Relaxed structures: Pm-3m LaAlO3(100) on P-43m Cu3NbS4(100)

4 cells of LaAlO3(100) on 2 of Cu3NbS4(100), with [010] along [011]; the film is strained by +2.1% and +2.1% in the plane and −1.2% along its normal. The learned potential PET-MAD placed the film on the substrate, for up to three pairs of terminations. DFT then relaxed up to 6 Å on each side of the interface, with the rest of the substrate held and the rest of the film rigid, and the same atoms of each slab alone.

The strained slab of Pm-3m LaAlO3(100) alone (20 Al, 20 La and 60 O atoms), relaxed in r2SCAN+rVV10:
100
Lattice="5.4478 5.4478 0 -5.4478 5.4478 0 0 0 32" pbc="T T F"
O 0.995 6.452 6.892
La 2.238 7.694 8.071
O 0.074 2.721 8.25
La -0.229 5.228 8.252
O -2.737 5.531 8.251
O 3.027 5.223 8.364
O -0.235 8.484 8.364
La 2.719 2.728 8.512
La 5.412 5.421 8.546
O 1.218 6.675 9.974
O 1.263 1.272 10.218
Al -0.07 2.708 10.17
O 1.426 3.974 10.208
Al -2.749 5.387 10.171
Al 2.714 5.398 10.22
O 4.003 6.838 10.206
O -1.484 6.883 10.208
Al -0.059 8.17 10.22
O 1.38 9.46 10.207
O -1.31 4.146 10.283
O 4.108 4.117 10.479
La -0.004 0.004 12.123
O -0.01 2.683 12.073
La 2.67 2.678 12.108
O -2.774 5.448 12.073
La -0.02 5.436 12.078
O 2.591 5.525 12.07
O 0.067 8.049 12.069
La 2.705 8.161 12.051
O 1.334 1.343 13.943
Al -0.028 2.705 13.943
O -1.39 4.067 13.943
O 1.334 4.067 13.943
O 4.058 4.067 13.943
Al -2.752 5.429 13.943
Al 2.696 5.429 13.943
O -1.39 6.791 13.943
O 1.334 6.791 13.943
O 4.058 6.791 13.943
Al -0.028 8.153 13.943
O 1.334 9.515 13.943
O -0.028 2.705 15.808
La 2.696 2.705 15.808
O -2.752 5.429 15.808
La -0.028 5.429 15.808
O 2.696 5.429 15.808
La 5.42 5.429 15.808
O -0.028 8.153 15.808
La 2.696 8.153 15.808
O 1.334 1.343 17.673
Al -0.028 2.705 17.673
O -1.39 4.067 17.673
O 1.334 4.067 17.673
O 4.058 4.067 17.673
Al -2.752 5.429 17.673
Al 2.696 5.429 17.673
O -1.39 6.791 17.673
O 1.334 6.791 17.673
O 4.058 6.791 17.673
Al -0.028 8.153 17.673
O 1.334 9.515 17.673
O -0.028 2.705 19.538
La 2.696 2.705 19.538
O -2.752 5.429 19.538
La -0.028 5.429 19.538
O 2.696 5.429 19.538
La 5.42 5.429 19.538
O -0.028 8.153 19.538
La 2.696 8.153 19.538
O 1.331 6.787 21.225
O 1.332 1.34 21.37
Al -0.027 2.702 21.374
O 1.339 4.048 21.399
O -1.391 4.064 21.43
Al -2.754 5.429 21.374
Al 2.67 5.453 21.391
O -1.408 6.794 21.398
O 4.075 6.785 21.397
Al -0.004 8.125 21.391
O 1.33 9.53 21.398
O 4.056 4.064 21.531
O 2.473 5.652 23.244
O 0.196 7.926 23.245
La 0.046 0.058 23.276
La 2.621 2.635 23.275
O 0.01 2.664 23.257
La -2.709 2.752 23.29
La -0.072 5.388 23.29
O -2.791 5.465 23.257
O 4.058 4.067 24.79
Al 2.84 5.286 24.942
Al -0.172 8.297 24.942
O -1.39 4.065 25.047
O 1.333 1.341 25.114
Al -0.053 2.723 25.07
O 1.345 4.228 25.11
Al -2.732 5.408 25.07
O -1.232 6.804 25.111
O 3.9 6.778 25.11
O 1.32 9.357 25.111

The interface (20 Al, 24 Cu, 20 La, 8 Nb, 60 O and 32 S atoms), relaxed in r2SCAN+rVV10:
164
Lattice="5.4478 5.4478 0 -5.4478 5.4478 0 0 0 56" pbc="T T F"
Cu 2.723 2.729 7.497
S 1.376 1.378 8.657
S -1.334 4.114 8.66
S 1.337 6.786 8.658
S -1.372 9.522 8.655
Nb -2.721 2.725 9.84
Nb 2.727 2.726 10.025
Cu 0 2.785 9.989
Cu -2.665 5.447 9.987
Cu 2.659 5.452 9.988
Cu 0.005 8.108 9.991
S 4.041 6.854 11.241
S 1.407 9.488 11.241
S 1.392 4.055 11.345
S -1.394 6.839 11.347
Cu -2.723 2.725 12.638
Cu 2.723 2.725 12.711
S 1.389 1.389 14.063
S -1.389 4.059 14.063
S 4.058 4.059 14.063
S 1.389 6.837 14.063
Nb -2.724 2.724 15.397
Cu 0 2.724 15.397
Nb 2.724 2.724 15.397
Cu -2.724 5.448 15.397
Cu 2.724 5.448 15.397
Cu 0 8.172 15.397
S -1.389 1.389 16.732
S -4.059 4.059 16.732
S 1.389 4.059 16.732
S -1.389 6.837 16.732
Cu -2.724 2.724 18.121
Cu 2.724 2.724 18.121
S 1.389 1.389 19.511
S -1.389 4.059 19.511
S 4.058 4.059 19.511
S 1.389 6.837 19.511
Nb -2.724 2.724 20.845
Cu 0 2.724 20.845
Nb 2.724 2.724 20.845
Cu -2.724 5.448 20.845
Cu 2.724 5.448 20.845
Cu 0 8.172 20.845
S -1.389 1.389 22.18
S -4.059 4.059 22.18
S 1.389 4.059 22.18
S -1.389 6.837 22.18
Cu 2.72 8.165 23.501
Cu 2.726 2.73 23.626
S -1.373 4.082 24.847
S 1.35 6.823 24.856
S 1.425 1.429 25.023
S 4.02 4.037 25.029
Nb 2.705 8.187 26.138
Cu 0 2.81 26.242
Cu 2.624 5.449 26.248
Cu -2.627 5.465 26.246
Cu -0.013 8.101 26.26
Nb 2.723 2.728 26.449
S -1.411 1.412 27.483
S -4.073 4.105 27.49
S 1.308 4.135 27.625
S -1.301 6.761 27.616
Cu -2.706 2.899 28.685
O 0.115 0.192 30.286
Al -1.335 6.774 30.313
O -2.215 2.633 30.425
O 2.669 2.691 30.41
Al 1.586 4.199 30.425
Al -4.178 4.283 30.386
O 0.092 5.309 30.39
O -2.662 5.396 30.445
O 0.108 8.205 30.371
O 2.817 5.409 30.639
Al 4.106 6.548 30.552
La 1.351 6.859 32.139
O 1.234 3.855 32.184
La -1.31 4.125 32.164
La -3.937 6.781 32.221
O -1.236 6.816 32.188
La -1.274 9.402 32.242
O 1.386 9.494 32.196
O -1.016 1.437 32.257
O -2.641 2.697 34.046
O -2.646 5.433 34.038
O 2.789 5.413 33.954
Al -1.251 1.342 34.08
Al -4.006 4.05 34.085
Al 1.41 4.043 34.07
O 0.079 5.42 34.063
Al -1.262 6.769 34.089
O 0.095 8.118 34.089
O -2.609 8.156 34.051
O 0.069 10.818 34.122
O 0.108 2.678 34.223
O -1.275 1.326 35.938
O -3.999 4.05 35.938
La -1.275 4.05 35.938
O 1.449 4.05 35.938
La -3.999 6.774 35.938
O -1.275 6.774 35.938
La 1.449 6.774 35.938
La -1.275 9.497 35.938
Al -1.275 1.326 37.802
O -2.637 2.688 37.802
O 0.087 2.688 37.802
Al -3.999 4.05 37.802
Al 1.449 4.05 37.802
O -5.361 5.412 37.802
O -2.637 5.412 37.802
O 0.087 5.412 37.802
O 2.811 5.412 37.802
Al -1.275 6.774 37.802
O -2.637 8.136 37.802
O 0.087 8.136 37.802
O -1.275 1.326 39.667
O -3.999 4.05 39.667
La -1.275 4.05 39.667
O 1.449 4.05 39.667
La -3.999 6.774 39.667
O -1.275 6.774 39.667
La 1.449 6.774 39.667
La -1.275 9.497 39.667
Al -1.275 1.326 41.532
O -2.637 2.688 41.532
O 0.087 2.688 41.532
Al -3.999 4.05 41.532
Al 1.449 4.05 41.532
O -5.361 5.412 41.532
O -2.637 5.412 41.532
O 0.087 5.412 41.532
O 2.811 5.412 41.532
Al -1.275 6.774 41.532
O -2.637 8.136 41.532
O 0.087 8.136 41.532
O -1.176 1.422 43.399
O -4.023 4.026 43.394
La -1.274 4.05 43.393
O 1.348 3.958 43.399
La -3.994 6.771 43.423
O -1.248 6.794 43.394
La 1.412 6.809 43.373
La -1.252 9.478 43.354
O 2.859 5.364 45.008
Al -1.298 1.312 45.247
Al 1.464 4.076 45.244
O -2.56 5.335 45.169
O -2.678 8.098 45.246
Al -3.999 4.089 45.29
O -5.323 5.45 45.254
O 0.177 5.497 45.261
Al -1.316 6.775 45.291
O 2.729 8.046 45.251
O 0.031 8.192 45.251
O -0.015 2.792 45.491
La -1.301 9.528 46.915
La 1.468 6.765 46.955
O 1.776 4.229 47.106
O 3.988 6.457 47.106
La -1.493 4.269 47.198
O -1.172 6.755 47.202
O 1.478 9.375 47.203
La 0.961 1.838 47.436
O -0.284 3.069 48.594

The strained slab of Pm-3m LaAlO3(100) alone (20 Al, 20 La and 60 O atoms), relaxed in r2SCAN+rVV10:
100
Lattice="5.4478 5.4478 0 -5.4478 5.4478 0 0 0 32" pbc="T T F"
O 0.074 0.136 6.878
O -2.474 2.679 6.878
O 2.643 2.703 6.878
Al -3.982 4.079 6.917
O 0.099 5.25 6.879
Al -1.302 6.761 6.917
O 0.083 8.142 6.886
Al 1.592 4.197 7.04
O -2.638 5.416 6.953
Al 4.028 6.634 7.04
O 2.811 5.414 7.196
O -1.056 1.551 8.741
O 1.227 3.832 8.741
La -1.317 4.096 8.692
La -3.963 6.74 8.697
O -1.239 6.816 8.73
La 1.378 6.848 8.707
La -1.209 9.435 8.714
O 1.409 9.463 8.73
O 2.802 5.423 10.46
Al -1.251 1.357 10.599
O -2.648 2.692 10.59
Al 1.421 4.028 10.599
Al -4.002 4.051 10.615
O -5.378 5.391 10.589
O -2.646 5.423 10.557
O 0.085 5.425 10.589
Al -1.274 6.78 10.615
O 0.093 8.132 10.618
O -2.613 8.155 10.589
O 0.095 2.683 10.758
O -1.277 1.33 12.46
O -4.001 4.054 12.46
La -1.277 4.054 12.46
O 1.447 4.054 12.46
La -4.001 6.778 12.46
O -1.277 6.778 12.46
La 1.447 6.778 12.46
La -1.277 9.502 12.46
Al -1.277 1.33 14.325
O -2.639 2.692 14.325
O 0.085 2.692 14.325
Al -4.001 4.054 14.325
Al 1.447 4.054 14.325
O -5.363 5.416 14.325
O -2.639 5.416 14.325
O 0.085 5.416 14.325
O 2.809 5.416 14.325
Al -1.277 6.778 14.325
O -2.639 8.14 14.325
O 0.085 8.14 14.325
O -1.277 1.33 16.189
O -4.001 4.054 16.189
La -1.277 4.054 16.189
O 1.447 4.054 16.189
La -4.001 6.778 16.189
O -1.277 6.778 16.189
La 1.447 6.778 16.189
La -1.277 9.502 16.189
Al -1.277 1.33 18.054
O -2.639 2.692 18.054
O 0.085 2.692 18.054
Al -4.001 4.054 18.054
Al 1.447 4.054 18.054
O -5.363 5.416 18.054
O -2.639 5.416 18.054
O 0.085 5.416 18.054
O 2.809 5.416 18.054
Al -1.277 6.778 18.054
O -2.639 8.14 18.054
O 0.085 8.14 18.054
O -1.178 1.426 19.921
O -4.025 4.031 19.916
O 1.346 3.963 19.921
La -1.276 4.054 19.915
La -3.996 6.775 19.945
O -1.25 6.798 19.916
La 1.409 6.813 19.895
La -1.254 9.482 19.876
O 2.857 5.368 21.53
O -2.562 5.339 21.691
Al -1.3 1.316 21.769
Al -4.001 4.093 21.812
Al 1.462 4.081 21.766
O -5.325 5.454 21.776
O 0.175 5.501 21.783
Al -1.318 6.78 21.813
O -2.68 8.102 21.768
O 2.727 8.05 21.773
O 0.029 8.196 21.773
O -0.017 2.797 22.013
La -1.303 9.532 23.437
La 1.466 6.769 23.477
O 1.774 4.233 23.628
O 3.986 6.461 23.628
La -1.495 4.273 23.72
O -1.174 6.759 23.724
O 1.476 9.379 23.725
La 0.959 1.842 23.958
O -0.286 3.073 25.116

The interface (20 Al, 24 Cu, 20 La, 8 Nb, 60 O and 32 S atoms), relaxed in r2SCAN+rVV10:
164
Lattice="5.4478 5.4478 0 -5.4478 5.4478 0 0 0 56" pbc="T T F"
Cu 2.723 2.729 7.461
S 1.376 1.378 8.621
S -1.334 4.114 8.625
S 1.337 6.786 8.623
S -1.372 9.522 8.62
Nb -2.721 2.725 9.805
Nb 2.727 2.726 9.989
Cu 0 2.785 9.953
Cu -2.665 5.447 9.951
Cu 2.659 5.452 9.953
Cu 0.005 8.108 9.955
S 4.041 6.854 11.205
S 1.407 9.488 11.206
S 1.392 4.055 11.309
S -1.394 6.839 11.311
Cu -2.723 2.725 12.602
Cu 2.723 2.725 12.675
S 1.389 1.389 14.027
S -1.389 4.059 14.027
S 4.058 4.059 14.027
S 1.389 6.837 14.027
Nb -2.724 2.724 15.362
Cu 0 2.724 15.362
Nb 2.724 2.724 15.362
Cu -2.724 5.448 15.362
Cu 2.724 5.448 15.362
Cu 0 8.172 15.362
S -1.389 1.389 16.696
S -4.059 4.059 16.696
S 1.389 4.059 16.696
S -1.389 6.837 16.696
Cu -2.724 2.724 18.086
Cu 2.724 2.724 18.086
S 1.389 1.389 19.475
S -1.389 4.059 19.475
S 4.058 4.059 19.475
S 1.389 6.837 19.475
Nb -2.724 2.724 20.809
Cu 0 2.724 20.809
Nb 2.724 2.724 20.809
Cu -2.724 5.448 20.809
Cu 2.724 5.448 20.809
Cu 0 8.172 20.809
S -1.389 1.389 22.144
S -4.059 4.059 22.144
S 1.389 4.059 22.144
S -1.389 6.837 22.144
Cu -2.673 8.136 23.517
Cu 2.668 8.213 23.57
S -1.475 4.086 24.929
S -3.934 6.742 24.855
S -1.316 9.428 24.869
S 1.316 6.971 24.96
Cu 0.013 2.651 25.924
Cu 2.716 5.45 25.935
Nb 2.713 2.743 26.223
Nb -2.68 2.704 26.352
Cu -2.679 5.463 26.407
Cu -0.001 8.198 26.451
S 1.221 4.177 27.186
S 4.244 6.606 27.177
S -3.975 4.09 27.795
S -1.5 6.983 27.756
Cu -2.364 3.358 29.048
O -0.868 2.715 29.911
O 2.068 5.391 29.938
La 1.592 3.125 30.008
La 4.383 5.651 30.113
O 0.658 1.391 31.514
O 3.314 3.914 31.535
O 0.399 9.712 31.617
Al 1.723 5.686 31.706
Al -0.999 2.902 31.751
O 0.499 4.151 31.813
O -2.198 6.816 31.841
O -2.335 4.125 31.91
Al -3.562 5.483 31.899
O 3.323 6.776 31.899
O 0.509 6.975 31.944
Al -0.822 8.175 31.908
O -0.776 2.759 33.609
La 1.853 2.809 33.613
O 1.903 5.414 33.593
La -0.855 5.495 33.578
La 1.852 8.245 33.634
O -3.726 5.524 33.682
La 4.558 5.525 33.694
O -0.874 8.359 33.69
O 0.413 1.361 35.546
Al -0.855 2.796 35.501
O 0.566 4.081 35.516
O -2.155 4.218 35.466
O 3.283 4.229 35.544
Al -3.598 5.517 35.524
Al 1.849 5.502 35.497
O 0.429 6.796 35.465
O -2.299 6.943 35.486
O 3.146 6.946 35.467
Al -0.868 8.239 35.526
O 0.571 9.521 35.563
O -0.868 2.789 37.373
La 1.856 2.789 37.373
O -3.591 5.513 37.373
La -0.868 5.513 37.373
O 1.856 5.513 37.373
La 4.58 5.513 37.373
O -0.868 8.237 37.373
La 1.856 8.237 37.373
O 0.494 1.427 39.238
Al -0.868 2.789 39.238
O -2.229 4.151 39.238
O 0.494 4.151 39.238
O 3.218 4.151 39.238
Al -3.591 5.513 39.238
Al 1.856 5.513 39.238
O -2.229 6.875 39.238
O 0.494 6.875 39.238
O 3.218 6.875 39.238
Al -0.868 8.237 39.238
O 0.494 9.599 39.238
O -0.868 2.789 41.103
La 1.856 2.789 41.103
O -3.591 5.513 41.103
La -0.868 5.513 41.103
O 1.856 5.513 41.103
La 4.58 5.513 41.103
O -0.868 8.237 41.103
La 1.856 8.237 41.103
O 0.494 1.427 42.968
Al -0.868 2.789 42.968
O -2.229 4.151 42.968
O 0.494 4.151 42.968
O 3.218 4.151 42.968
Al -3.591 5.513 42.968
Al 1.856 5.513 42.968
O -2.229 6.875 42.968
O 0.494 6.875 42.968
O 3.218 6.875 42.968
Al -0.868 8.237 42.968
O 0.494 9.599 42.968
O -0.898 2.817 44.793
La -0.889 5.538 44.826
O 1.826 5.541 44.793
La 1.835 8.262 44.825
La 1.867 2.782 44.869
O -3.554 5.475 44.857
La 4.591 5.506 44.868
O -0.83 8.198 44.857
O 0.456 1.466 46.536
O 3.18 4.191 46.535
Al -0.824 2.746 46.576
Al 1.9 5.469 46.576
O -2.193 6.84 46.62
O 0.531 9.564 46.62
O -2.117 4.04 46.804
Al -3.735 5.659 46.766
O 0.606 6.763 46.804
Al -1.011 8.383 46.766
O 0.449 4.196 46.854
O 3.171 6.921 46.856
La -1.125 5.777 48.354
La 1.6 8.5 48.353
O -3.391 5.313 48.565
O -0.667 8.036 48.565

The strained slab of Pm-3m LaAlO3(100) alone (20 Al, 20 La and 60 O atoms), relaxed in r2SCAN+rVV10:
100
Lattice="5.4478 5.4478 0 -5.4478 5.4478 0 0 0 32" pbc="T T F"
O -0.684 2.57 6.646
O 2.082 5.336 6.645
La 1.549 3.103 6.797
La 4.393 5.707 6.908
O 0.395 9.703 8.343
O 0.724 1.357 8.359
O 3.294 3.927 8.359
Al -1.007 2.911 8.452
O 0.502 4.149 8.541
Al 1.74 5.659 8.451
O -2.155 6.806 8.587
O 3.331 6.768 8.633
O -2.312 4.115 8.684
Al -3.525 5.454 8.675
O 0.536 6.964 8.684
Al -0.804 8.176 8.675
O -0.758 2.745 10.349
O 1.906 5.409 10.348
La -0.828 5.479 10.342
La 1.868 2.784 10.366
La 1.882 8.218 10.396
O -3.689 5.475 10.455
La 4.586 5.513 10.454
O -0.824 8.34 10.454
O -2.115 4.207 12.239
O 0.444 6.766 12.239
O -2.285 6.936 12.24
O 3.163 6.936 12.221
O 0.427 1.333 12.299
Al -0.83 2.779 12.257
O 0.603 4.048 12.274
O 3.319 4.224 12.299
Al -3.571 5.492 12.289
Al 1.872 5.482 12.257
Al -0.841 8.223 12.289
O 0.606 9.493 12.336
O -0.843 2.77 14.135
La 1.881 2.77 14.135
O -3.567 5.494 14.135
La -0.843 5.494 14.135
O 1.881 5.494 14.135
La 4.605 5.494 14.135
O -0.843 8.218 14.135
La 1.881 8.218 14.135
O 0.519 1.409 16
Al -0.843 2.77 16
O -2.205 4.132 16
O 0.519 4.132 16
O 3.243 4.132 16
Al -3.567 5.494 16
Al 1.881 5.494 16
O -2.205 6.856 16
O 0.519 6.856 16
O 3.243 6.856 16
Al -0.843 8.218 16
O 0.519 9.58 16
O -0.843 2.77 17.865
La 1.881 2.77 17.865
O -3.567 5.494 17.865
La -0.843 5.494 17.865
O 1.881 5.494 17.865
La 4.605 5.494 17.865
O -0.843 8.218 17.865
La 1.881 8.218 17.865
O 0.519 1.409 19.73
Al -0.843 2.77 19.73
O -2.205 4.132 19.73
O 0.519 4.132 19.73
O 3.243 4.132 19.73
Al -3.567 5.494 19.73
Al 1.881 5.494 19.73
O -2.205 6.856 19.73
O 0.519 6.856 19.73
O 3.243 6.856 19.73
Al -0.843 8.218 19.73
O 0.519 9.58 19.73
O -0.874 2.798 21.555
La 1.892 2.764 21.631
O -3.529 5.456 21.619
La -0.864 5.52 21.588
O 1.851 5.523 21.555
La 4.616 5.488 21.63
O -0.805 8.18 21.619
La 1.859 8.243 21.587
O 0.48 1.448 23.298
Al -0.8 2.727 23.338
O 3.205 4.173 23.297
Al 1.924 5.451 23.338
O -2.169 6.822 23.383
O 0.556 9.545 23.382
Al -3.711 5.641 23.528
Al -0.987 8.365 23.528
O -2.092 4.021 23.566
O 0.473 4.178 23.616
O 0.63 6.744 23.566
O 3.196 6.903 23.618
La -1.1 5.758 25.116
La 1.624 8.481 25.116
O -3.367 5.294 25.327
O -0.643 8.018 25.327
